Relaxed structures: Pnma SrZnO2(101) on P-4m2 CdZnTe2(100) [zincblende (110)]

2 cells of SrZnO2(101) on 3 of CdZnTe2(100), with [010] along [001]; the film is strained by +4.5% and −4.3% in the plane and −0.7% along its normal. The learned potential PET-MAD placed the film on the substrate, for up to three pairs of terminations. DFT then relaxed up to 6 Å on each side of the interface, with the rest of the substrate held and the rest of the film rigid, and the same atoms of each slab alone.

The interface (15 Cd, 64 O, 32 Sr, 30 Te and 47 Zn atoms), relaxed in r2SCAN+rVV10:
188
Lattice="0 6.3806 0 -13.2915 0 0 0 0 56" pbc="T T F"
Te -11.08 4.465 7.179
Te -6.65 4.465 7.179
Te -2.219 4.465 7.179
Cd -8.865 5.92 7.898
Cd -4.434 5.92 7.898
Cd -0.004 5.92 7.898
Te -8.864 1.747 9.544
Te -4.434 1.747 9.544
Te -0.003 1.747 9.544
Zn -11.079 3.23 9.485
Zn -6.648 3.23 9.485
Zn -2.218 3.23 9.485
Cd -8.861 0 11.748
Cd -4.431 0 11.748
Cd 0 0 11.748
Te -11.076 4.653 11.748
Te -6.646 4.653 11.748
Te -2.215 4.653 11.748
Te -8.861 1.727 13.963
Te -4.431 1.727 13.963
Te 0 1.727 13.963
Zn -11.076 3.19 13.963
Zn -6.646 3.19 13.963
Zn -2.215 3.19 13.963
Cd -8.861 0 16.178
Cd -4.431 0 16.178
Cd 0 0 16.178
Te -11.076 4.653 16.178
Te -6.646 4.653 16.178
Te -2.215 4.653 16.178
Te -8.861 1.727 18.394
Te -4.431 1.727 18.394
Te 0 1.727 18.394
Zn -11.076 3.19 18.394
Zn -6.646 3.19 18.394
Zn -2.215 3.19 18.394
Cd -8.861 0 20.609
Cd -4.431 0 20.609
Cd 0 0 20.609
Te -11.076 4.653 20.609
Te -6.646 4.653 20.609
Te -2.215 4.653 20.609
Te -13.275 1.735 22.813
Te -8.891 1.711 22.837
Te -4.437 1.702 22.839
Zn -6.667 3.142 22.768
Zn -2.219 3.163 22.794
Zn -11.065 3.291 22.895
Te -6.742 4.714 24.91
Cd -13.075 6.258 24.907
Te -2.193 4.692 24.977
Cd -9.118 0.012 25.072
Cd -4.463 6.347 25.067
Te -11.053 4.44 25.236
Zn -6.703 2.735 26.523
Zn -2.251 2.73 26.659
Te -13.241 1.647 27.18
Te -4.479 1.621 27.378
Te -8.633 1.329 27.526
Zn -10.883 1.88 28.841
Zn -0.039 0.303 29.473
Zn -0.007 3.409 29.588
O -11.353 3.356 30.021
O -11.367 0.41 30.056
O -0.822 5.051 30.135
Sr -6.348 0.287 30.161
Sr -6.346 3.448 30.224
O -0.88 1.871 30.386
O -8.298 5.063 30.639
O -4.612 5.06 30.607
O -8.335 1.888 30.735
O -4.59 1.876 30.692
Zn -9.487 0.251 30.762
Zn -9.487 3.506 30.779
Sr -2.701 0.279 31.197
Sr -2.695 3.468 31.237
Sr -12.035 5.077 31.982
Sr -12.03 1.871 32.127
Zn -5.089 1.865 32.612
Zn -5.087 5.071 32.567
O -10.146 0.257 32.686
O -10.161 3.498 32.684
O -6.245 0.273 32.76
O -6.238 3.473 32.763
O -0.378 0.269 33.095
O -0.391 3.483 33.078
O -3.214 1.873 33.209
O -3.222 5.069 33.184
Sr -8.14 1.873 33.28
Sr -8.131 5.066 33.282
Zn -1.272 1.874 33.773
Zn -1.264 5.067 33.786
Zn -10.508 0.275 34.602
Zn -10.509 3.481 34.602
Sr -3.639 0.283 35.136
Sr -3.639 3.474 35.136
O -8.541 0.281 35.18
O -8.541 3.472 35.18
O -11.35 1.879 35.337
O -11.35 5.069 35.337
O -5.563 1.854 35.722
O -1.639 1.873 35.688
O -5.563 5.044 35.722
O -1.639 5.063 35.688
Zn -6.707 0.257 35.88
Zn -6.707 3.447 35.88
Sr -13.046 0.273 36.381
Sr -13.046 3.463 36.381
Sr -9.218 1.873 37.12
Sr -9.218 5.063 37.12
Zn -2.265 1.893 37.622
Zn -2.265 5.083 37.622
O -7.333 0.273 37.815
O -3.409 0.294 37.776
O -7.333 3.464 37.815
O -3.409 3.484 37.776
O -10.91 0.269 38.171
O -10.91 3.459 38.171
O -0.43 1.87 38.318
O -0.43 5.061 38.318
Sr -5.332 1.864 38.366
Sr -5.332 5.054 38.366
Zn -11.76 1.862 38.908
Zn -11.76 5.053 38.908
Zn -7.746 0.286 39.712
Zn -7.746 3.476 39.712
O -5.783 0.281 40.297
Sr -0.882 0.283 40.253
O -5.783 3.472 40.297
Sr -0.882 3.474 40.253
O -8.592 1.879 40.454
O -8.592 5.069 40.454
O -12.173 1.873 40.805
O -2.805 1.854 40.84
O -2.805 5.044 40.84
O -12.173 5.063 40.805
Zn -3.949 0.257 40.998
Zn -3.949 3.447 40.998
Sr -10.288 0.273 41.498
Sr -10.288 3.463 41.498
Sr -6.46 1.873 42.237
Sr -6.46 5.063 42.237
Zn -12.799 1.893 42.739
Zn -12.799 5.083 42.739
O -4.575 0.273 42.932
O -0.651 0.294 42.893
O -4.575 3.464 42.932
O -0.651 3.484 42.893
O -8.152 0.269 43.288
O -8.152 3.459 43.288
O -10.964 1.87 43.436
O -10.964 5.061 43.436
Sr -2.574 1.864 43.483
Sr -2.574 5.054 43.483
Zn -9.002 1.862 44.025
Zn -9.002 5.053 44.025
Zn -4.898 0.272 44.876
Zn -4.898 3.462 44.876
Sr -11.332 0.274 45.367
O -2.948 0.271 45.44
Sr -11.332 3.465 45.367
O -2.948 3.461 45.44
O -5.77 1.867 45.549
O -5.77 5.057 45.549
O -13.241 1.869 45.886
O -9.448 1.867 45.896
O -13.241 5.06 45.886
O -9.448 5.058 45.896
Zn -1.109 0.275 46.059
Zn -1.109 3.466 46.059
Sr -7.548 0.271 46.447
Sr -7.548 3.461 46.447
Sr -3.446 1.868 47.496
Sr -3.446 5.058 47.496
O -1.528 0.274 48.038
Zn -9.871 1.869 47.986
O -1.528 3.464 48.038
Zn -9.871 5.06 47.986
O -11.095 0.274 48.09
O -11.095 3.464 48.09
O -7.981 1.865 48.279
O -7.981 5.055 48.279
Sr -13.048 1.87 48.372
Sr -13.048 5.06 48.372
O -5.164 0.275 48.536
O -5.164 3.465 48.536
Zn -6.206 1.871 48.824
Zn -6.206 5.061 48.824

The strained slab of Pnma SrZnO2(101) alone (64 O, 32 Sr and 32 Zn atoms), relaxed in r2SCAN+rVV10:
128
Lattice="0 6.3806 0 -13.2915 0 0 0 0 33.6" pbc="T T F"
Zn -0.014 0.278 7.294
Zn -0.014 3.468 7.294
O -1.059 1.873 7.568
O -1.059 5.063 7.568
Sr -6.47 0.276 7.731
Sr -6.47 3.466 7.731
O -11.536 0.278 7.847
O -11.536 3.468 7.847
O -8.416 1.872 8.026
O -8.416 5.062 8.026
Zn -9.646 0.277 8.145
O -4.696 1.871 8.057
Zn -9.646 3.467 8.145
O -4.696 5.061 8.057
Sr -2.78 0.277 8.62
Sr -2.78 3.467 8.62
Sr -11.96 1.873 9.69
Sr -11.96 5.063 9.69
Zn -5.12 1.871 10.04
Zn -5.12 5.061 10.04
O -10.065 0.277 10.222
O -6.279 0.275 10.199
O -10.065 3.467 10.222
O -6.279 3.466 10.199
O -0.462 0.277 10.543
O -0.462 3.468 10.543
Sr -8.179 1.871 10.737
O -3.278 1.873 10.655
Sr -8.179 5.062 10.737
O -3.278 5.063 10.655
Zn -1.324 1.873 11.232
Zn -1.324 5.063 11.232
Zn -10.484 0.28 12.115
Zn -10.484 3.47 12.115
Sr -3.645 0.28 12.619
Sr -3.645 3.47 12.619
O -8.546 0.278 12.663
O -8.546 3.469 12.663
O -11.356 1.875 12.82
O -11.356 5.066 12.82
O -5.569 1.851 13.205
O -1.645 1.87 13.171
O -5.569 5.041 13.205
O -1.645 5.06 13.171
Zn -6.712 0.253 13.363
Zn -6.712 3.444 13.363
Sr -13.051 0.27 13.864
Sr -13.051 3.46 13.864
Sr -9.224 1.869 14.603
Sr -9.224 5.059 14.603
Zn -2.271 1.889 15.105
Zn -2.271 5.08 15.105
O -7.339 0.27 15.298
O -3.414 0.29 15.259
O -7.339 3.46 15.298
O -3.414 3.481 15.259
O -10.916 0.265 15.653
O -10.916 3.456 15.653
Sr -5.337 1.861 15.849
O -0.435 1.867 15.801
Sr -5.337 5.051 15.849
O -0.435 5.057 15.801
Zn -11.766 1.859 16.391
Zn -11.766 5.049 16.391
Zn -7.751 0.282 17.194
Zn -7.751 3.473 17.194
Sr -0.887 0.28 17.736
Sr -0.887 3.47 17.736
O -5.788 0.278 17.78
O -5.788 3.469 17.78
O -8.598 1.875 17.937
O -8.598 5.066 17.937
O -12.178 1.87 18.288
O -2.811 1.851 18.323
O -2.811 5.041 18.323
O -12.178 5.06 18.288
Zn -3.955 0.253 18.48
Zn -3.955 3.444 18.48
Sr -10.293 0.27 18.981
Sr -10.293 3.46 18.981
Sr -6.466 1.869 19.72
Sr -6.466 5.059 19.72
Zn -12.805 1.889 20.222
Zn -12.805 5.08 20.222
O -4.581 0.27 20.415
O -0.656 0.29 20.376
O -4.581 3.46 20.415
O -0.656 3.481 20.376
O -8.158 0.265 20.771
O -8.158 3.456 20.771
O -10.969 1.867 20.918
O -10.969 5.057 20.918
Sr -2.579 1.861 20.966
Sr -2.579 5.051 20.966
Zn -9.008 1.859 21.508
Zn -9.008 5.049 21.508
Zn -4.904 0.268 22.359
Zn -4.904 3.458 22.359
Sr -11.338 0.271 22.85
Sr -11.338 3.461 22.85
O -2.953 0.268 22.923
O -2.953 3.458 22.923
O -5.775 1.863 23.032
O -5.775 5.054 23.032
O -13.246 1.866 23.369
O -9.454 1.864 23.378
O -13.246 5.056 23.369
O -9.454 5.055 23.378
Zn -1.115 0.272 23.542
Zn -1.115 3.462 23.542
Sr -7.553 0.267 23.93
Sr -7.553 3.458 23.93
Sr -3.452 1.865 24.979
Sr -3.452 5.055 24.979
O -1.533 0.271 25.52
Zn -9.876 1.866 25.469
O -1.533 3.461 25.52
Zn -9.876 5.056 25.469
O -11.101 0.271 25.573
O -11.101 3.461 25.573
O -7.986 1.861 25.761
O -7.986 5.052 25.761
Sr -13.053 1.867 25.855
Sr -13.053 5.057 25.855
O -5.17 0.271 26.019
O -5.17 3.462 26.019
Zn -6.212 1.867 26.307
Zn -6.212 5.058 26.307

The interface (15 Cd, 64 O, 32 Sr, 30 Te and 47 Zn atoms), relaxed in r2SCAN+rVV10:
188
Lattice="0 6.3806 0 -13.2915 0 0 0 0 56" pbc="T T F"
Te -8.863 1.645 7.297
Te -4.432 1.645 7.297
Te -0.002 1.645 7.297
Zn -11.079 2.778 8.086
Zn -6.649 2.778 8.086
Zn -2.219 2.778 8.086
Cd -13.29 0.088 9.641
Cd -8.86 0.088 9.641
Cd -4.429 0.088 9.641
Te -11.077 4.718 9.811
Te -6.646 4.718 9.811
Te -2.216 4.718 9.811
Te -8.861 1.727 11.966
Te -4.431 1.727 11.966
Te 0 1.727 11.966
Zn -11.076 3.19 11.966
Zn -6.646 3.19 11.966
Zn -2.215 3.19 11.966
Cd -8.861 0 14.181
Cd -4.431 0 14.181
Cd 0 0 14.181
Te -11.076 4.653 14.181
Te -6.646 4.653 14.181
Te -2.215 4.653 14.181
Te -8.861 1.727 16.396
Te -4.431 1.727 16.396
Te 0 1.727 16.396
Zn -11.076 3.19 16.396
Zn -6.646 3.19 16.396
Zn -2.215 3.19 16.396
Cd -8.861 0 18.611
Cd -4.431 0 18.611
Cd 0 0 18.611
Te -11.076 4.653 18.611
Te -6.646 4.653 18.611
Te -2.215 4.653 18.611
Te -8.861 1.727 20.827
Te -4.431 1.727 20.827
Te 0 1.727 20.827
Zn -11.076 3.19 20.827
Zn -6.646 3.19 20.827
Zn -2.215 3.19 20.827
Cd -4.458 0.042 23.049
Te -11.053 4.651 22.972
Te -6.679 4.704 22.992
Te -2.207 4.727 22.983
Cd -13.248 0.033 23.098
Cd -8.878 0.091 23.145
Zn -10.957 2.996 25.048
Te -4.47 1.946 25.173
Zn -6.889 3.269 25.19
Zn -2.123 3.272 25.163
Te -0.003 1.737 25.358
Te -8.828 1.578 25.521
Cd -4.445 6.01 26.564
Te -10.991 4.916 26.838
Te -2.272 4.563 27.44
Te -6.676 4.664 27.426
Cd -0.06 6.226 27.489
Cd -8.928 6.132 28.345
Zn -11.355 4.434 29.338
Zn -11.409 1.364 29.583
O -12.55 6.194 29.696
O -9.527 1.233 29.93
Sr -4.507 1.365 30.075
Sr -4.516 4.539 30.094
O -9.569 4.66 30.146
O -12.297 2.951 30.153
O -2.766 6.161 30.534
O -6.46 2.937 30.602
O -2.756 2.935 30.563
Zn -7.657 4.513 30.632
O -6.495 6.159 30.561
Zn -7.651 1.387 30.658
Sr -0.884 4.547 30.999
Sr -0.878 1.37 31.12
Sr -10.144 2.975 31.946
Sr -10.059 6.134 32.09
Zn -3.228 2.956 32.497
Zn -3.226 6.142 32.479
O -8.268 1.379 32.594
O -8.225 4.535 32.621
O -4.375 1.356 32.654
O -4.371 4.552 32.676
O -11.856 1.347 32.892
O -11.803 4.552 32.966
O -1.351 2.959 33.089
O -1.35 6.136 33.071
Sr -6.256 2.954 33.17
Sr -6.261 6.143 33.156
Zn -12.699 2.953 33.644
Zn -12.706 6.137 33.652
Zn -8.604 1.363 34.514
Zn -8.601 4.536 34.519
Sr -1.753 1.354 35.027
Sr -1.753 4.544 35.027
O -6.654 1.356 35.071
O -6.654 4.546 35.071
O -9.463 2.949 35.228
O -9.463 6.139 35.228
O -13.044 2.954 35.579
O -3.677 2.974 35.613
O -13.044 6.145 35.579
O -3.677 6.164 35.613
Zn -4.82 1.381 35.771
Zn -4.82 4.571 35.771
Sr -11.159 1.364 36.272
Sr -11.159 4.554 36.272
Sr -7.332 2.955 37.011
Sr -7.332 6.145 37.011
Zn -0.379 2.935 37.513
Zn -0.379 6.125 37.513
O -1.522 1.344 37.667
O -5.447 1.364 37.706
O -1.522 4.534 37.667
O -5.447 4.554 37.706
O -9.023 1.369 38.061
O -9.023 4.559 38.061
O -11.835 2.957 38.209
O -11.835 6.147 38.209
Sr -3.445 2.964 38.257
Sr -3.445 6.154 38.257
Zn -9.873 2.965 38.799
Zn -9.873 6.155 38.799
Zn -5.859 1.351 39.602
Zn -5.859 4.542 39.602
Sr -12.286 1.354 40.144
Sr -12.286 4.544 40.144
O -3.896 1.356 40.188
O -3.896 4.546 40.188
O -6.705 2.949 40.345
O -6.705 6.139 40.345
O -10.286 2.954 40.696
O -0.919 2.974 40.73
O -10.286 6.145 40.696
O -0.919 6.164 40.73
Zn -2.062 1.381 40.888
Zn -2.062 4.571 40.888
Sr -8.401 1.364 41.389
Sr -8.401 4.554 41.389
Sr -4.574 2.955 42.128
Sr -4.574 6.145 42.128
Zn -10.912 2.935 42.63
Zn -10.912 6.125 42.63
O -12.056 1.344 42.784
O -2.689 1.364 42.823
O -12.056 4.534 42.784
O -2.689 4.554 42.823
O -6.266 1.369 43.179
O -6.266 4.559 43.179
O -9.077 2.957 43.326
O -9.077 6.147 43.326
Sr -0.687 2.964 43.374
Sr -0.687 6.154 43.374
Zn -7.115 2.965 43.916
Zn -7.115 6.155 43.916
Zn -3.012 1.366 44.767
Zn -3.012 4.556 44.767
Sr -9.446 1.363 45.258
O -1.061 1.366 45.331
Sr -9.446 4.553 45.258
O -1.061 4.557 45.331
O -3.883 2.961 45.44
O -3.883 6.151 45.44
O -11.354 2.958 45.777
O -7.562 2.96 45.786
O -11.354 6.148 45.777
O -7.562 6.15 45.786
Zn -12.514 1.362 45.95
Zn -12.514 4.552 45.95
Sr -5.661 1.366 46.338
Sr -5.661 4.557 46.338
Sr -1.56 2.959 47.387
Sr -1.56 6.15 47.387
O -12.932 1.363 47.928
Zn -7.984 2.958 47.877
O -12.932 4.553 47.928
Zn -7.984 6.149 47.877
O -9.209 1.363 47.981
O -9.209 4.554 47.981
O -6.094 2.963 48.169
O -6.094 6.153 48.169
Sr -11.161 2.958 48.263
Sr -11.161 6.148 48.263
O -3.277 1.363 48.427
O -3.277 4.553 48.427
Zn -4.319 2.957 48.715
Zn -4.319 6.147 48.715

The interface (15 Cd, 64 O, 32 Sr, 30 Te and 47 Zn atoms), relaxed in r2SCAN+rVV10:
188
Lattice="0 6.3806 0 -13.2915 0 0 0 0 56" pbc="T T F"
Te -8.863 1.645 7.319
Te -4.432 1.645 7.319
Te -0.002 1.645 7.319
Zn -11.079 2.778 8.108
Zn -6.649 2.778 8.108
Zn -2.219 2.778 8.108
Cd -13.29 0.088 9.663
Cd -8.86 0.088 9.663
Cd -4.429 0.088 9.663
Te -11.077 4.718 9.833
Te -6.646 4.718 9.833
Te -2.216 4.718 9.833
Te -8.861 1.727 11.988
Te -4.431 1.727 11.988
Te 0 1.727 11.988
Zn -11.076 3.19 11.988
Zn -6.646 3.19 11.988
Zn -2.215 3.19 11.988
Cd -8.861 0 14.203
Cd -4.431 0 14.203
Cd 0 0 14.203
Te -11.076 4.653 14.203
Te -6.646 4.653 14.203
Te -2.215 4.653 14.203
Te -8.861 1.727 16.418
Te -4.431 1.727 16.418
Te 0 1.727 16.418
Zn -11.076 3.19 16.418
Zn -6.646 3.19 16.418
Zn -2.215 3.19 16.418
Cd -8.861 0 18.634
Cd -4.431 0 18.634
Cd 0 0 18.634
Te -11.076 4.653 18.634
Te -6.646 4.653 18.634
Te -2.215 4.653 18.634
Te -8.861 1.727 20.849
Te -4.431 1.727 20.849
Te 0 1.727 20.849
Zn -11.076 3.19 20.849
Zn -6.646 3.19 20.849
Zn -2.215 3.19 20.849
Te -6.646 4.702 23.008
Te -2.174 4.691 23.021
Cd -13.242 0.037 23.104
Cd -4.401 0.02 23.076
Cd -8.879 0.058 23.116
Te -11.055 4.661 23.061
Zn -6.637 3.16 25.128
Zn -2.06 3.257 25.218
Te -4.345 1.811 25.268
Zn -11.126 3.33 25.346
Te -13.226 1.7 25.372
Te -8.883 1.78 25.36
Cd -4.208 6.044 26.987
Te -6.58 4.625 27.308
Cd -8.923 6.123 27.264
Te -2.039 4.516 27.494
Cd -13.241 0.059 27.664
Te -11.089 4.534 27.662
O -0.067 0.711 29.824
Sr -5.838 2.38 29.935
Zn -12.259 2.354 30.21
O -3.998 0.765 30.255
Zn -12.258 5.421 30.298
Sr -5.815 5.53 30.334
O -4.001 3.906 30.382
O -0.134 3.896 30.426
O -7.59 0.758 30.619
Sr -2.085 2.355 30.652
Sr -2.079 5.506 30.792
O -10.57 2.329 30.93
O -7.513 3.92 30.921
O -10.555 5.561 30.965
Zn -8.653 2.332 31.162
Zn -8.652 5.533 31.163
Zn -4.258 0.795 32.236
Zn -4.283 3.891 32.303
O -2.349 0.765 32.69
Sr -10.767 0.753 32.79
Sr -10.777 3.932 32.769
O -2.384 3.929 32.768
O -5.192 5.554 32.833
O -5.234 2.318 32.884
O -8.806 2.326 33.231
O -8.792 5.553 33.229
O -12.717 2.329 33.326
O -12.743 5.536 33.278
Zn -0.547 0.752 33.447
Zn -0.543 3.92 33.397
Sr -6.996 3.933 33.801
Sr -6.955 0.748 33.908
Sr -3.027 5.525 34.729
Sr -3.018 2.339 34.75
Zn -9.373 2.358 35.179
Zn -9.373 5.548 35.179
O -10.517 0.759 35.334
O -10.517 3.949 35.334
O -1.15 0.738 35.372
O -1.15 3.929 35.372
O -4.727 0.734 35.728
O -4.727 3.924 35.728
Sr -12.44 2.329 35.923
O -7.538 2.336 35.876
Sr -12.44 5.519 35.923
O -7.538 5.526 35.876
Zn -5.577 2.328 36.465
Zn -5.577 5.518 36.465
Zn -1.562 0.751 37.269
Zn -1.562 3.941 37.269
Sr -7.99 0.748 37.811
Sr -7.99 3.939 37.811
O -12.891 0.747 37.855
O -12.891 3.937 37.855
O -2.409 2.344 38.011
O -2.409 5.534 38.011
O -9.914 2.319 38.397
O -5.989 2.338 38.363
O -9.914 5.51 38.397
O -5.989 5.528 38.363
Zn -11.057 0.722 38.555
Zn -11.057 3.912 38.555
Sr -4.104 0.738 39.056
Sr -4.104 3.929 39.056
Sr -0.277 2.338 39.795
Sr -0.277 5.528 39.795
Zn -6.616 2.358 40.297
Zn -6.616 5.548 40.297
O -11.684 0.738 40.489
O -7.759 0.759 40.451
O -11.684 3.929 40.489
O -7.759 3.949 40.451
O -1.969 0.734 40.845
O -1.969 3.924 40.845
Sr -9.682 2.329 41.041
O -4.78 2.336 40.993
Sr -9.682 5.519 41.041
O -4.78 5.526 40.993
Zn -2.819 2.328 41.582
Zn -2.819 5.518 41.582
Zn -12.096 0.751 42.386
Zn -12.096 3.941 42.386
Sr -5.232 0.748 42.928
Sr -5.232 3.939 42.928
O -10.133 0.747 42.972
O -10.133 3.937 42.972
O -12.942 2.344 43.129
O -12.942 5.534 43.129
O -7.156 2.319 43.514
O -3.232 2.338 43.48
O -7.156 5.51 43.514
O -3.232 5.528 43.48
Zn -8.299 0.722 43.672
Zn -8.299 3.912 43.672
Sr -1.375 0.741 44.094
Sr -1.375 3.931 44.094
Sr -10.671 2.332 45.018
Sr -10.671 5.522 45.018
Zn -3.829 2.335 45.443
Zn -3.829 5.525 45.443
O -4.933 0.739 45.528
O -4.933 3.929 45.528
O -8.867 0.734 45.629
O -8.867 3.924 45.629
O -12.406 0.739 46.074
Sr -6.893 2.329 46.082
O -1.976 2.334 46.06
O -12.406 3.929 46.074
Sr -6.893 5.52 46.082
O -1.976 5.524 46.06
Zn -0.105 2.334 46.578
Zn -0.105 5.524 46.578
Zn -8.988 0.736 47.724
Zn -8.988 3.926 47.724
O -7.088 0.734 47.914
O -7.088 3.924 47.914
Sr -2.32 0.738 48.081
O -10.114 2.332 48.105
Sr -2.32 3.928 48.081
O -10.114 5.522 48.105
Zn -5.339 0.741 48.492
O -4.218 2.334 48.521
O -0.389 2.333 48.532
Zn -5.339 3.932 48.492
O -4.218 5.524 48.521
O -0.389 5.523 48.532
Sr -11.852 0.738 48.661
Sr -11.852 3.928 48.661

The strained slab of Pnma SrZnO2(101) alone (64 O, 32 Sr and 32 Zn atoms), relaxed in r2SCAN+rVV10:
128
Lattice="0 6.3806 0 -13.2915 0 0 0 0 32" pbc="T T F"
Sr -5.806 2.352 6.785
Sr -5.806 5.543 6.785
O -3.98 0.757 6.889
O -0.158 0.756 6.888
Zn -12.332 2.351 6.947
O -3.98 3.947 6.889
O -0.158 3.947 6.888
Zn -12.332 5.542 6.947
O -7.553 0.758 7.307
O -7.553 3.949 7.307
Sr -2.051 2.351 7.359
Sr -2.051 5.542 7.359
O -10.579 2.354 7.514
O -10.579 5.544 7.514
Zn -8.675 2.354 7.709
Zn -8.675 5.544 7.709
Zn -4.261 0.756 8.851
Zn -4.261 3.946 8.851
Sr -10.768 0.759 9.347
O -5.263 2.351 9.344
Sr -10.768 3.95 9.347
O -5.263 5.541 9.344
O -2.39 0.754 9.361
O -2.39 3.945 9.361
O -8.792 2.356 9.793
O -8.792 5.546 9.793
O -12.728 2.349 9.884
O -12.728 5.54 9.884
Zn -0.538 0.754 9.998
Zn -0.538 3.944 9.998
Sr -6.986 0.758 10.42
Sr -6.986 3.948 10.42
Sr -2.999 2.346 11.342
Sr -2.999 5.537 11.342
Zn -9.363 2.368 11.753
Zn -9.363 5.559 11.753
O -1.139 0.749 11.946
O -10.506 0.769 11.908
O -1.139 3.939 11.946
O -10.506 3.96 11.908
O -4.716 0.744 12.302
O -4.716 3.934 12.302
O -7.527 2.346 12.45
O -7.527 5.536 12.45
Sr -12.429 2.34 12.497
Sr -12.429 5.53 12.497
Zn -5.566 2.338 13.039
Zn -5.566 5.528 13.039
Zn -1.552 0.761 13.843
Zn -1.552 3.952 13.843
O -12.88 0.757 14.429
Sr -7.979 0.759 14.385
O -12.88 3.948 14.429
Sr -7.979 3.949 14.385
O -2.398 2.354 14.585
O -2.398 5.545 14.585
O -5.979 2.349 14.937
O -5.979 5.539 14.937
O -9.903 2.33 14.971
O -9.903 5.52 14.971
Zn -11.047 0.732 15.129
Zn -11.047 3.923 15.129
Sr -4.094 0.749 15.63
Sr -4.094 3.939 15.63
Sr -0.266 2.348 16.369
Sr -0.266 5.538 16.369
Zn -6.605 2.368 16.87
Zn -6.605 5.559 16.87
O -7.748 0.769 17.025
O -7.748 3.96 17.025
O -11.673 0.749 17.063
O -11.673 3.939 17.063
O -1.958 0.744 17.419
O -1.958 3.934 17.419
Sr -9.671 2.34 17.615
O -4.77 2.346 17.567
Sr -9.671 5.53 17.615
O -4.77 5.536 17.567
Zn -2.808 2.338 18.156
Zn -2.808 5.528 18.156
Zn -12.085 0.761 18.96
Zn -12.085 3.952 18.96
O -10.123 0.757 19.546
Sr -5.221 0.759 19.502
O -10.123 3.948 19.546
Sr -5.221 3.949 19.502
O -12.932 2.354 19.703
O -12.932 5.545 19.703
O -7.145 2.33 20.088
O -3.221 2.349 20.054
O -7.145 5.52 20.088
O -3.221 5.539 20.054
Zn -8.289 0.732 20.246
Zn -8.289 3.923 20.246
Sr -1.365 0.751 20.668
Sr -1.365 3.941 20.668
Sr -10.66 2.342 21.592
Sr -10.66 5.532 21.592
Zn -3.818 2.346 22.017
Zn -3.818 5.536 22.017
O -4.922 0.75 22.102
O -4.922 3.94 22.102
O -8.857 0.745 22.203
O -8.857 3.935 22.203
O -12.396 0.749 22.648
O -1.966 2.344 22.634
O -12.396 3.939 22.648
O -1.966 5.535 22.634
Sr -6.882 2.34 22.656
Sr -6.882 5.53 22.656
Zn -0.095 2.345 23.151
Zn -0.095 5.535 23.151
Zn -8.977 0.747 24.298
Zn -8.977 3.937 24.298
O -7.078 0.745 24.488
O -7.078 3.935 24.488
Sr -2.31 0.749 24.655
O -10.103 2.342 24.679
Sr -2.31 3.939 24.655
O -10.103 5.533 24.679
Zn -5.328 0.752 25.066
O -4.208 2.345 25.095
O -0.378 2.343 25.106
Zn -5.328 3.942 25.066
O -4.208 5.535 25.095
O -0.378 5.534 25.106
Sr -11.842 0.748 25.235
Sr -11.842 3.939 25.235
